Relaxed point defects in Sr3AlFO4 (I4/mcm)

Each is one defect in a periodic cell, named by the atoms that it adds and removes. Nearby atoms may have rearranged, and its site needn't be the most stable one. Unless it was free, the lattice is the bulk crystal's, which may come from another functional.

One O vacancy (Al8F8O31Sr24, charge +2), loosely relaxed in r2SCAN+rVV10:
71
Lattice="-6.7211 -6.7211 0 6.7211 -6.7211 0 0 0 11.1299" pbc="T T T"
Sr -2.251 -7.876 0.011
Sr 4.493 -7.875 0.033
Sr -4.513 -5.613 0.011
Sr 2.208 -5.592 0.032
Sr -1.13 -4.493 0.022
Sr 1.115 -2.248 0.076
F 3.334 -3.391 0.174
F -0.027 -0.028 0.175
Sr -1.129 -11.213 0.326
O 2.334 -7.749 1.612
O -2.39 -5.754 1.607
O 4.237 -5.845 1.637
O 1.065 -10.932 1.654
O -0.85 -9.019 1.655
O -4.318 -7.681 1.682
O 0.892 -4.39 1.66
O -1.028 -2.473 1.661
Sr -0.018 -6.739 2.725
Sr -3.377 -3.381 2.723
Al 0.088 -9.996 2.8
Al 3.286 -6.797 2.768
Al -3.331 -6.693 2.764
Al -0.055 -3.419 2.797
Sr 3.301 -3.353 2.798
Sr 0.01 -0.061 2.798
O -0.941 -11.028 3.797
O 4.248 -7.746 3.913
O -2.363 -7.632 3.899
O 2.337 -5.835 3.914
O -4.271 -5.725 3.898
O 0.935 -2.43 3.88
O -0.99 -4.353 3.968
O 0.983 -9.101 4.052
F -3.375 -10.062 5.43
F -6.699 -6.738 5.429
Sr 1.169 -11.259 5.507
Sr -1.176 -8.915 5.506
Sr -4.482 -7.844 5.49
Sr 4.554 -5.53 5.482
Sr 1.123 -4.5 5.546
Sr -1.136 -2.239 5.544
Sr 2.324 -7.758 5.561
Sr -2.241 -5.603 5.58
F 3.277 -10.022 5.894
F 0.061 -6.807 5.891
O -0.74 -10.824 6.961
O -2.443 -7.715 7.215
O 4.474 -7.548 7.172
O -4.353 -5.808 7.213
O 2.537 -5.612 7.175
O 0.972 -2.391 7.195
O -0.96 -4.321 7.269
Al -3.379 -6.74 8.344
Al 3.561 -6.526 8.274
Al 0.027 -3.336 8.35
Sr 3.177 -3.204 8.303
Sr 0.16 -0.186 8.299
Sr -0.089 -6.513 8.408
Sr -3.152 -3.45 8.411
Al -0.664 -10.749 8.674
O 4.717 -5.371 9.144
O 2.603 -7.485 9.422
O -2.396 -5.758 9.441
O 0.783 -11.23 9.516
O -1.148 -9.304 9.519
O -4.343 -7.706 9.486
O 0.984 -4.301 9.468
O -0.938 -2.378 9.468
F 3.349 -10.089 10.984
Sr 1.116 -8.97 10.959
F -0.005 -6.737 10.98

One O vacancy (Al8F8O31Sr24, charge +1, atomic moments summing to 0.3 μB), loosely relaxed in r2SCAN+rVV10:
71
Lattice="-6.7211 -6.7211 0 6.7211 -6.7211 0 0 0 11.1299" pbc="T T T"
Sr -2.247 -7.869 0.01
Sr 4.504 -7.871 0.044
Sr -4.506 -5.611 0.01
Sr 2.212 -5.58 0.042
Sr -1.137 -4.5 0.001
Sr 1.117 -2.246 0.078
F 3.327 -3.379 0.218
F -0.017 -0.035 0.219
Sr -1.131 -11.215 0.296
O 2.336 -7.747 1.616
O 4.244 -5.838 1.649
O -2.384 -5.748 1.626
O 1.061 -10.941 1.651
O -0.858 -9.023 1.652
O -4.311 -7.673 1.681
O 0.881 -4.395 1.657
O -1.033 -2.484 1.658
Sr 3.341 -10.093 2.774
Al 0.085 -9.999 2.793
Al 3.287 -6.796 2.772
Sr -6.691 -6.747 2.816
Al -3.33 -6.693 2.775
Sr -0.009 -6.743 2.775
Al -0.052 -3.415 2.792
Sr 3.336 -3.334 2.815
O -0.939 -11.024 3.804
O -2.369 -7.65 3.909
O 4.268 -7.735 3.905
O 2.348 -5.816 3.906
O -4.289 -5.731 3.908
O 0.945 -2.419 3.869
O 0.993 -9.093 4.01
O -0.98 -4.343 3.964
F -3.365 -10.058 5.444
F -6.695 -6.728 5.443
Sr -4.472 -7.834 5.499
Sr 4.521 -5.563 5.461
Sr 1.132 -4.482 5.533
Sr -1.119 -2.23 5.532
Sr 1.161 -11.207 5.574
Sr -1.123 -8.924 5.573
Sr 2.288 -7.796 5.597
Sr -2.238 -5.6 5.574
F 3.374 -10.059 5.716
F 0.024 -6.71 5.714
O -0.865 -10.95 6.967
O -2.436 -7.709 7.219
O 4.443 -7.58 7.191
O -4.347 -5.8 7.219
O 2.502 -5.642 7.192
O 0.972 -2.391 7.192
O -0.954 -4.316 7.259
Al -3.372 -6.735 8.349
Sr -0.02 -6.568 8.347
Al 3.551 -6.534 8.301
Sr -3.205 -3.382 8.348
Al 0.025 -3.338 8.349
Sr 3.186 -3.223 8.306
Sr 0.14 -0.177 8.305
Al -0.645 -10.728 8.654
O 4.694 -5.391 9.177
O 0.741 -11.288 9.545
O -1.204 -9.342 9.546
O -4.342 -7.706 9.487
O 2.645 -7.44 9.519
O -2.4 -5.761 9.45
O 1 -4.284 9.47
O -0.923 -2.363 9.47
F 3.341 -10.086 10.941
Sr 1.119 -8.965 10.934
F -0.002 -6.744 10.939

One Al vacancy (Al7F8O32Sr24, charge -3), loosely relaxed in r2SCAN+rVV10:
71
Lattice="-6.7211 -6.7211 0 6.7211 -6.7211 0 0 0 11.1299" pbc="T T T"
Sr -1.069 -11.15 0.042
Sr 1.069 -9.013 0.042
Sr 4.498 -7.858 0.047
Sr 2.223 -5.584 0.043
Sr -1.126 -4.487 0.059
Sr 1.125 -2.235 0.062
O 1.059 -11.138 1.449
O -1.056 -9.024 1.446
O -4.306 -7.667 1.605
O -2.415 -5.775 1.604
O 0.942 -4.305 1.606
O -0.944 -2.422 1.608
O 2.394 -7.686 1.671
O 4.325 -5.755 1.672
Al -3.36 -6.721 2.739
Sr 0 -12.925 2.783
Sr -2.848 -10.081 2.783
Sr 2.848 -10.082 2.783
Sr 0 -7.235 2.783
Al 3.359 -6.721 2.827
Al 0 -3.365 2.784
O -2.395 -7.687 3.895
O -4.326 -5.755 3.895
O 4.305 -7.667 3.961
O 2.414 -5.775 3.962
O -0.942 -4.306 3.96
O 0.944 -2.422 3.959
O -1.058 -11.136 4.118
O 1.056 -9.024 4.12
Sr 1.069 -11.149 5.524
Sr -1.069 -9.013 5.524
Sr -4.498 -7.858 5.52
Sr -2.224 -5.585 5.523
Sr 1.126 -4.486 5.508
Sr -1.126 -2.235 5.504
Sr 2.269 -7.812 5.645
Sr 4.452 -5.629 5.643
F -3.368 -10.07 5.689
F -6.71 -6.728 5.684
F -0.011 -6.714 5.69
F -3.353 -3.371 5.687
O -2.395 -7.687 7.178
O -4.328 -5.755 7.179
O -0.962 -4.319 7.218
O 0.96 -2.398 7.217
O -0.97 -11.052 7.256
O 0.97 -9.112 7.258
O 4.336 -7.695 7.291
O 2.387 -5.747 7.293
Al -0.001 -10.082 8.348
Al -3.361 -6.721 8.291
Sr 0 -6.712 8.348
Sr -3.353 -3.36 8.348
Al -0.001 -3.358 8.348
Sr 3.352 -3.36 8.348
Sr 0 -0.008 8.348
Al 3.362 -6.721 8.406
O 0.969 -11.052 9.44
O -0.972 -9.112 9.438
O -4.336 -7.696 9.405
O -2.386 -5.747 9.404
O 2.396 -7.687 9.518
O 4.328 -5.755 9.518
O 0.961 -4.319 9.477
O -0.961 -2.398 9.48
F 3.368 -10.07 11.008
F 0.011 -6.714 11.006
F 6.71 -6.729 11.012
F 3.353 -3.372 11.009
Sr -2.269 -7.812 11.052
Sr -4.452 -5.629 11.053

One Al vacancy (Al7F8O32Sr24, charge -2, atomic moments summing to 0.8 μB), loosely relaxed in r2SCAN+rVV10:
71
Lattice="-6.7211 -6.7211 0 6.7211 -6.7211 0 0 0 11.1299" pbc="T T T"
Sr -1.08 -11.161 0.046
Sr 1.08 -9.003 0.046
Sr 4.495 -7.855 0.04
Sr 2.227 -5.588 0.037
Sr -1.124 -4.485 0.048
Sr 1.124 -2.236 0.05
O 1.047 -11.122 1.454
O -1.046 -9.041 1.454
O -4.311 -7.669 1.61
O -2.41 -5.772 1.609
O 0.95 -4.312 1.618
O -0.951 -2.414 1.62
O 2.391 -7.689 1.688
O 4.328 -5.752 1.69
Al -3.361 -6.72 2.743
Sr 0.018 -13.061 2.768
Sr -2.983 -10.063 2.768
Sr 2.982 -10.099 2.769
Sr -0.017 -7.102 2.769
Al 3.359 -6.721 2.827
Al 0.001 -3.364 2.783
O -2.396 -7.685 3.889
O -4.326 -5.755 3.889
O -0.95 -4.313 3.948
O 0.952 -2.414 3.947
O 4.307 -7.668 3.963
O 2.412 -5.775 3.965
O -1.012 -11.086 4.107
O 1.011 -9.075 4.107
Sr 1.093 -11.174 5.546
Sr -1.093 -8.988 5.546
Sr -4.497 -7.857 5.53
Sr -2.225 -5.585 5.532
Sr 1.124 -4.485 5.517
Sr -1.124 -2.236 5.514
Sr 2.258 -7.824 5.642
F -6.717 -6.723 5.649
Sr 4.462 -5.618 5.642
F -0.005 -6.718 5.656
F -3.357 -3.365 5.655
F 3.356 -3.356 5.656
O -0.968 -11.049 7.243
O 0.967 -9.115 7.245
O -2.399 -7.684 7.182
O -4.324 -5.758 7.182
O -0.963 -4.32 7.218
O 0.96 -2.396 7.218
O 4.327 -7.685 7.267
O 2.395 -5.757 7.269
Al -0.001 -10.082 8.349
Al -3.361 -6.721 8.298
Al -0.001 -3.358 8.348
Sr 0 -6.708 8.353
Al 3.362 -6.722 8.401
Sr -3.348 -3.359 8.353
Sr 3.346 -3.361 8.353
Sr -0.001 -0.013 8.353
O 0.967 -11.05 9.45
O -0.97 -9.115 9.449
O -4.331 -7.69 9.421
O -2.39 -5.752 9.421
O 2.398 -7.686 9.517
O 4.325 -5.758 9.518
O 0.962 -4.321 9.475
O -0.963 -2.396 9.477
Sr -2.264 -7.819 11.047
F 0.007 -6.715 11.039
Sr -4.458 -5.623 11.047
F -3.353 -3.354 11.038
F 3.352 -3.367 11.04
F -0.007 -0.007 11.045

One interstitial F atom (Al8F9O32Sr24, charge -1), loosely relaxed in r2SCAN+rVV10:
73
Lattice="-6.7211 -6.7211 0 6.7211 -6.7211 0 0 0 11.1299" pbc="T T T"
Sr -1.136 -11.236 0.001
F 3.326 -10.063 0.002
Sr 4.492 -7.87 0.033
Sr -4.53 -5.584 0.015
Sr 1.113 -2.241 0.012
F -0.011 -0.019 0.047
Sr -1.143 -4.587 0.088
F -0.586 -6.66 1.122
O 0.946 -11.02 1.676
O -1.151 -9.335 1.662
O -4.253 -7.727 1.653
O 2.404 -7.701 1.702
O 4.296 -5.753 1.661
O -2.782 -5.431 1.725
O 1.09 -4.227 1.68
O -0.981 -2.463 1.681
Sr -3.373 -10.061 2.7
Sr 3.254 -10.043 2.727
Al -0.071 -10.124 2.795
Al -3.406 -6.665 2.794
Al 3.38 -6.716 2.806
Al 0.03 -3.374 2.806
Sr -0.005 -0.017 2.832
Sr 0.182 -6.752 3.156
O 0.879 -9.123 3.934
O 4.362 -7.661 3.927
O -2.363 -7.578 3.92
O 0.935 -2.356 3.94
O -0.96 -11.099 3.972
O -4.46 -5.866 3.984
O 2.417 -5.796 3.984
O -0.837 -4.392 3.967
Sr -2.276 -5.572 5.542
F -3.376 -3.377 5.498
Sr 1.091 -11.216 5.589
Sr -1.176 -8.982 5.564
Sr 2.263 -7.897 5.619
Sr -4.495 -7.837 5.581
F 0.003 -6.731 5.605
F 6.696 -6.737 5.613
Sr 4.47 -5.618 5.597
Sr 1.158 -4.457 5.616
F 3.351 -3.36 5.634
Sr -1.125 -2.256 5.557
O -0.94 -11.1 7.21
O 0.869 -9.089 7.207
O 4.357 -7.68 7.18
O -2.399 -7.619 7.201
O 2.352 -5.865 7.245
O -4.366 -5.765 7.22
O -0.925 -4.346 7.227
O 0.896 -2.352 7.194
Sr -0.112 -6.701 8.07
Sr -0.006 -0.015 8.319
Al -0.036 -10.098 8.35
Al 3.379 -6.794 8.363
Al -3.394 -6.704 8.354
Sr 3.347 -3.387 8.426
Al 0.006 -3.337 8.366
Sr -3.339 -3.385 8.467
O 0.964 -11.002 9.486
O -1.105 -9.246 9.46
O 2.628 -7.911 9.481
O -4.342 -7.694 9.462
O 4.287 -5.767 9.476
O -2.479 -5.711 9.493
O 1.095 -4.163 9.464
O -0.988 -2.422 9.495
F 0.301 -6.767 10.24
Sr 1.071 -8.882 11.118
Sr -2.223 -7.874 11.119
Sr 2.189 -5.607 11.118
F 3.342 -3.384 11.097

One interstitial O atom (Al8F8O33Sr24, charge -2), loosely relaxed in r2SCAN+rVV10:
73
Lattice="-6.7211 -6.7211 0 6.7211 -6.7211 0 0 0 11.1299" pbc="T T T"
O 0.918 -11.03 1.535
O -4.262 -7.648 1.507
O -2.383 -5.809 1.527
O 4.311 -5.75 1.548
O 1.015 -4.378 1.508
O -0.951 -9.08 1.602
O 2.435 -7.659 1.553
O -0.838 -2.449 1.613
Sr 6.539 -6.822 2.498
Sr -3.158 -3.159 2.541
Al 0.013 -10.07 2.711
Sr -3.31 -9.899 2.749
Al 3.347 -6.678 2.712
Al 0.155 -3.461 2.732
Sr -0.199 -6.72 2.759
Al -3.571 -6.509 2.885
O -0.997 -10.989 3.836
O 0.948 -9.092 3.843
O 4.364 -7.687 3.799
O -5.152 -6.601 3.819
O -3.491 -4.927 3.814
O -2.466 -7.602 3.901
O 2.457 -5.775 3.907
O -0.736 -4.431 3.878
O 1.201 -2.657 3.872
Sr 1.316 -11.381 5.212
Sr -1.071 -8.984 5.52
Sr 2.265 -7.885 5.5
F 0.052 -6.759 5.517
Sr -2.141 -5.576 5.549
Sr 4.545 -5.601 5.512
Sr 1.191 -4.526 5.528
Sr -1.07 -2.255 5.525
F -3.29 -10.116 5.635
Sr -4.469 -7.926 5.554
F 3.43 -9.993 5.87
F 6.653 -6.757 5.865
O -4.284 -5.786 7.141
O -1.006 -10.994 7.201
O 0.924 -9.019 7.196
O -2.314 -7.701 7.231
O 4.37 -7.7 7.176
O 2.427 -5.807 7.188
O -0.877 -4.363 7.204
O 0.995 -2.428 7.203
Sr -3.297 -10.075 8.29
Al 0.021 -10.065 8.28
Sr 0.035 -6.756 8.27
Al 3.408 -6.754 8.293
Sr -6.647 -6.69 8.297
Al -3.326 -6.718 8.29
Sr -3.362 -3.405 8.31
Al 0.049 -3.385 8.323
O 1.007 -11.035 9.392
O -4.302 -7.671 9.412
O 2.474 -7.725 9.442
O 4.364 -5.792 9.432
O -2.406 -5.719 9.419
O 1.024 -4.331 9.441
O -0.926 -9.144 9.47
O -0.926 -2.439 9.455
F -3.319 -10.083 11.024
Sr 4.52 -7.85 11.016
F -6.709 -6.727 11.015
F 0.033 -6.735 10.979
Sr -1.107 -11.186 11.055
Sr 1.136 -8.952 11.076
Sr -2.237 -7.813 11.11
Sr -4.45 -5.595 11.096
Sr 2.278 -5.616 11.059
Sr -1.082 -4.521 11.072
F -3.32 -3.345 11.064
Sr 1.188 -2.247 11.064

One interstitial O atom (Al8F8O33Sr24, charge -1, atomic moments summing to 0.9 μB), loosely relaxed in r2SCAN+rVV10:
73
Lattice="-6.7211 -6.7211 0 6.7211 -6.7211 0 0 0 11.1299" pbc="T T T"
O 0.943 -11.047 1.548
O -4.231 -7.695 1.521
O -2.342 -5.839 1.536
O 0.991 -4.354 1.55
O -0.936 -9.095 1.611
O 2.43 -7.665 1.572
O 4.328 -5.757 1.564
O -0.892 -2.415 1.608
Sr 6.531 -6.793 2.548
Sr 3.498 -9.859 2.58
Al 0.03 -10.087 2.717
Sr -3.329 -9.951 2.742
Sr -0.122 -6.721 2.749
Al 3.348 -6.676 2.718
Al 0.09 -3.41 2.732
Al -3.454 -6.612 2.792
O -0.965 -11.022 3.846
O 0.985 -9.121 3.849
O 4.348 -7.674 3.818
O -5.02 -6.473 3.802
O -3.597 -5.043 3.797
O -2.434 -7.632 3.894
O 2.439 -5.748 3.885
O -0.842 -4.363 3.876
O 1.094 -2.531 3.873
Sr 1.244 -11.302 5.361
Sr -1.075 -8.978 5.511
Sr 2.268 -7.871 5.509
F 0.054 -6.748 5.494
Sr 4.535 -5.601 5.519
Sr 1.174 -4.506 5.519
Sr -1.081 -2.25 5.532
F -3.301 -10.11 5.595
Sr -4.452 -7.918 5.576
Sr -2.14 -5.598 5.573
F -3.296 -3.299 5.8
F -0.038 -0.038 5.789
O -4.275 -5.787 7.139
O -0.959 -11.022 7.171
O 0.948 -9.06 7.173
O -2.324 -7.7 7.212
O 4.363 -7.689 7.172
O 2.419 -5.792 7.177
O -0.876 -4.364 7.196
O 1.001 -2.433 7.195
Sr -3.299 -10.093 8.295
Al 0.034 -10.081 8.278
Sr 0.04 -6.753 8.284
Sr -6.666 -6.709 8.28
Al -3.323 -6.724 8.295
Al 3.398 -6.741 8.291
Sr -3.34 -3.387 8.294
Al 0.051 -3.386 8.321
O 1.016 -11.044 9.397
O -4.303 -7.678 9.412
O 2.458 -7.714 9.433
O 4.356 -5.775 9.425
O -2.397 -5.73 9.421
O 1.023 -4.329 9.446
O -0.929 -2.431 9.441
O -0.921 -9.154 9.451
F -3.319 -10.092 11.04
Sr 4.514 -7.846 11.013
F -6.705 -6.73 11.044
F 0.041 -6.736 10.998
Sr -1.099 -11.194 11.06
Sr 1.142 -8.959 11.075
Sr -2.218 -7.835 11.092
Sr -4.447 -5.605 11.089
Sr 2.27 -5.606 11.074
Sr -1.084 -4.514 11.07
F -3.321 -3.35 11.09
Sr 1.179 -2.247 11.069

One interstitial Sr atom (Al8F8O32Sr25, charge +2), loosely relaxed in r2SCAN+rVV10:
73
Lattice="-6.7211 -6.7211 0 6.7211 -6.7211 0 0 0 11.1299" pbc="T T T"
F 3.34 -10.09 0.108
Sr 1.139 -8.949 0.071
Sr -1.174 -4.502 0.072
F -0.02 -6.728 0.492
O -4.541 -7.633 1.549
O 4.494 -5.817 1.546
O 0.971 -11.141 1.578
O -1.191 -9.521 1.631
O 1.154 -3.931 1.63
O -1.013 -2.313 1.583
O -2.486 -5.9 1.746
O 2.45 -7.556 1.751
Al -0.043 -10.371 2.757
Sr 3.335 -10.084 2.754
Sr -0.93 -7.619 2.761
Al -3.67 -6.743 2.768
Al 3.635 -6.711 2.77
Sr 6.7 -6.727 2.752
Sr 0.893 -5.83 2.752
Sr 3.342 -3.365 2.792
Al 0.005 -3.084 2.758
O 0.786 -9.18 3.78
O -0.822 -4.278 3.779
O -2.818 -7.872 3.909
O 4.435 -7.71 3.94
O -4.463 -5.737 3.935
O 2.779 -5.581 3.909
O -0.919 -11.256 3.976
O 0.884 -2.199 3.977
F -0.02 -6.728 5.042
F 3.343 -10.087 5.36
Sr 2.21 -7.884 5.451
Sr -2.246 -5.568 5.455
Sr 1.104 -11.21 5.61
Sr -1.168 -9.024 5.65
Sr 1.13 -4.43 5.649
Sr -1.14 -2.241 5.611
Sr -4.542 -7.824 5.686
Sr 4.507 -5.63 5.686
F 3.342 -3.367 5.708
F 6.704 -6.726 5.859
O 0.935 -9.052 7.135
O -0.974 -4.401 7.138
O 4.179 -7.798 7.202
O -2.303 -7.586 7.159
O 2.261 -5.873 7.156
O -4.214 -5.654 7.201
O -0.996 -10.937 7.289
O 0.965 -2.515 7.29
Sr 3.34 -10.087 8.328
Al 3.241 -6.797 8.303
Al -3.281 -6.657 8.303
Sr -0.017 -6.727 8.334
Sr 3.343 -3.363 8.305
Al 0.045 -9.98 8.355
Sr 6.697 -6.725 8.355
Al -0.079 -3.47 8.353
O 1.023 -10.958 9.441
O -4.273 -7.668 9.365
O 4.232 -5.784 9.365
O -1.061 -2.495 9.439
O -0.851 -8.986 9.512
O 2.298 -7.67 9.523
O -2.333 -5.784 9.519
O 0.81 -4.47 9.511
F 6.699 -6.726 10.861
F 3.339 -3.364 10.866
Sr -1.124 -11.244 10.974
Sr -2.332 -7.878 11.004
Sr 4.467 -7.852 11.05
Sr -4.507 -5.606 11.047
Sr 2.292 -5.574 11.003
Sr 1.079 -2.209 10.976

One interstitial Sr atom (Al8F8O32Sr25, charge +1, atomic moments summing to 0.5 μB), loosely relaxed in r2SCAN+rVV10:
73
Lattice="-6.7211 -6.7211 0 6.7211 -6.7211 0 0 0 11.1299" pbc="T T T"
Sr 1.15 -8.962 0.076
Sr -1.17 -4.491 0.072
F -3.376 -3.395 0.073
F -0.007 -6.739 0.419
O -4.564 -7.622 1.548
O 0.972 -11.132 1.585
O -1.161 -9.47 1.628
O 4.667 -5.907 1.559
O 1.037 -3.859 1.564
O -1.098 -2.314 1.624
O 2.545 -7.694 1.733
O -2.479 -5.931 1.734
Sr 0.99 -5.831 2.581
Sr 3.351 -10.009 2.747
Al 3.619 -6.665 2.744
Sr 3.308 -3.403 2.724
Al -0.044 -10.346 2.757
Al -3.67 -6.751 2.766
Sr 6.693 -6.735 2.795
Al -0.048 -3.098 2.764
Sr -0.912 -7.58 2.87
O 0.809 -9.185 3.801
O -0.864 -4.278 3.804
O -2.839 -7.888 3.911
O -4.456 -5.742 3.942
O -0.937 -11.216 3.981
O 4.412 -7.68 3.95
O 2.739 -5.628 4.01
O 0.865 -2.222 3.974
F -0.04 -6.75 5.121
F 3.335 -10.074 5.409
Sr 2.213 -7.854 5.446
Sr -2.261 -5.561 5.457
Sr 1.106 -11.199 5.601
Sr 1.115 -4.457 5.599
Sr -1.147 -2.237 5.603
Sr -1.184 -9.045 5.66
Sr -4.549 -7.835 5.674
Sr 4.499 -5.627 5.68
F 6.705 -6.718 5.806
F 3.324 -3.37 5.759
O 0.934 -9.049 7.14
O -2.297 -7.572 7.146
O -0.986 -4.403 7.14
O 4.209 -7.762 7.211
O 2.252 -5.861 7.186
O -4.247 -5.678 7.215
O -0.979 -10.96 7.29
O 0.934 -2.49 7.273
Sr 3.341 -10.075 8.34
Al 3.249 -6.785 8.315
Al -3.278 -6.667 8.305
Sr -0.011 -6.719 8.333
Sr 6.689 -6.712 8.315
Al -0.087 -3.463 8.339
Sr 3.302 -3.387 8.33
Al 0.045 -9.984 8.355
O 1.028 -10.952 9.444
O -4.241 -7.703 9.364
O 4.24 -5.761 9.367
O -1.073 -2.502 9.433
O -0.86 -8.991 9.502
O 2.329 -7.702 9.516
O -2.337 -5.783 9.518
O 0.835 -4.431 9.494
F -0.001 -0.002 10.794
F 3.351 -3.362 10.935
Sr -1.101 -11.247 10.99
Sr -2.305 -7.877 11.032
Sr 2.314 -5.568 11.006
Sr 1.067 -2.189 10.959
Sr 4.472 -7.849 11.059
Sr -4.503 -5.609 11.052

One interstitial Al atom (Al9F8O32Sr24, charge +3), loosely relaxed in r2SCAN+rVV10:
73
Lattice="-6.7211 -6.7211 0 6.7211 -6.7211 0 0 0 11.1299" pbc="T T T"
Sr 1.181 -8.93 0.035
F 0.055 -6.733 0.129
F -3.292 -3.434 0.247
O -4.437 -7.484 1.497
O 0.951 -10.972 1.615
O -1.388 -9.433 1.639
O 4.427 -5.701 1.623
O 1.04 -4.133 1.61
O -0.944 -2.28 1.612
O 2.493 -7.637 1.743
O -1.883 -6.565 2.055
Al -0.133 -10.238 2.715
Sr 3.165 -3.548 2.744
Al 0.035 -3.171 2.747
Sr 0.008 -13.424 2.776
Sr 3.554 -9.876 2.76
Al -1.392 -8.108 2.766
Al -3.527 -6.855 2.813
Al 3.543 -6.671 2.778
Sr 0.537 -6.166 2.768
O 0.15 -8.596 3.484
O -0.939 -4.212 3.785
O -2.727 -8.124 3.88
O 4.422 -7.657 3.917
O -4.262 -5.783 3.925
O 2.581 -5.659 3.911
O 1.008 -2.289 3.902
O -0.776 -11.145 4.028
F 3.273 -10.004 5.285
F -0.023 -6.646 5.383
Sr 2.205 -7.784 5.531
Sr -2.221 -5.53 5.497
Sr 1.164 -11.263 5.628
Sr 4.535 -5.603 5.644
Sr 1.127 -4.438 5.638
Sr -1.119 -2.218 5.586
Sr -1.159 -9 5.725
Sr -4.495 -7.866 5.69
F -6.689 -6.74 5.707
F 3.359 -3.404 5.78
O 0.964 -9.09 7.109
O 4.252 -7.731 7.174
O -2.324 -7.565 7.186
O 2.3 -5.853 7.187
O -4.238 -5.659 7.205
O -1.026 -4.306 7.162
O -0.903 -11.042 7.269
O 0.935 -2.444 7.254
Sr 3.375 -10.056 8.339
Al 0.072 -10.024 8.334
Al 3.305 -6.776 8.312
Sr -0.006 -6.709 8.323
Al -3.311 -6.641 8.321
Al -0.072 -3.4 8.341
Sr 3.306 -3.401 8.342
Sr -0.007 -0.006 8.312
O -4.31 -7.637 9.387
O 4.243 -5.752 9.401
O 1.066 -10.921 9.464
O -0.877 -9.049 9.46
O 2.413 -7.742 9.493
O -2.383 -5.745 9.547
O 0.867 -4.395 9.463
O -1.032 -2.465 9.483
F -0.024 -13.394 10.9
Sr -2.285 -7.866 10.935
F 3.304 -3.351 10.922
Sr -1.152 -11.208 10.965
Sr 2.265 -5.587 11.018
Sr -4.549 -5.542 11.03
Sr 1.102 -2.172 11.014
Sr 4.497 -7.823 11.073
Sr -1.078 -4.497 11.123

One interstitial Al atom (Al9F8O32Sr24, charge +2, atomic moments summing to 0.4 μB), loosely relaxed in r2SCAN+rVV10:
73
Lattice="-6.7211 -6.7211 0 6.7211 -6.7211 0 0 0 11.1299" pbc="T T T"
Sr 1.153 -8.905 0.009
Sr -1.156 -4.516 0.052
O -4.338 -7.555 1.53
O 0.965 -10.915 1.595
O 4.455 -5.731 1.602
O 1.002 -4.153 1.623
O -1.008 -2.336 1.613
O -1.424 -9.504 1.691
O 2.473 -7.6 1.739
O -1.66 -6.668 1.983
Al -0.144 -10.289 2.729
Sr 3.424 -9.944 2.697
Al -3.398 -6.603 2.681
Al -1.362 -8.162 2.798
Sr -6.645 -6.749 2.787
Al 3.562 -6.655 2.78
Sr 0.572 -6.197 2.813
Sr 3.086 -3.431 2.767
Al -0.036 -3.217 2.759
O 0.18 -8.673 3.528
O -0.93 -4.268 3.843
O -2.68 -8 3.898
O 4.43 -7.638 3.929
O 2.615 -5.625 3.915
O 0.947 -2.309 3.894
O -0.735 -11.233 4.033
O -4.299 -5.829 3.976
F 3.259 -10.013 5.262
F -0.004 -6.661 5.422
Sr -2.232 -5.547 5.517
Sr 1.163 -11.269 5.647
Sr -4.491 -7.85 5.623
Sr 2.219 -7.796 5.55
Sr 4.534 -5.604 5.64
Sr 1.119 -4.435 5.649
Sr -1.145 -2.234 5.584
Sr -1.163 -8.986 5.738
F 3.358 -3.39 5.711
F 0.019 -0.038 5.762
O 0.963 -9.093 7.123
O 4.23 -7.745 7.177
O -2.345 -7.588 7.201
O 2.323 -5.825 7.191
O -4.254 -5.673 7.221
O -1.031 -4.296 7.19
O 0.952 -2.45 7.234
O -0.936 -11.019 7.258
Al 0.05 -10.027 8.334
Al 3.313 -6.763 8.315
Sr -6.708 -6.73 8.343
Al -3.328 -6.659 8.33
Al -0.057 -3.379 8.349
Sr 3.29 -3.374 8.319
Sr 3.37 -10.055 8.391
Sr -0.008 -6.688 8.367
O -4.327 -7.653 9.396
O 4.27 -5.758 9.401
O 1.022 -10.949 9.457
O -0.894 -9.056 9.463
O 2.39 -7.699 9.486
O -2.394 -5.75 9.533
O 0.886 -4.36 9.471
O -0.992 -2.405 9.474
F 3.305 -3.354 10.908
F -0.007 -13.401 10.979
Sr -1.152 -11.21 10.976
Sr -2.291 -7.864 10.959
F 0.064 -6.706 11.047
Sr 2.261 -5.569 11.024
Sr 1.1 -2.18 11.044
F 3.372 -10.021 11.105
Sr 4.502 -7.806 11.074
Sr -4.533 -5.534 11.061
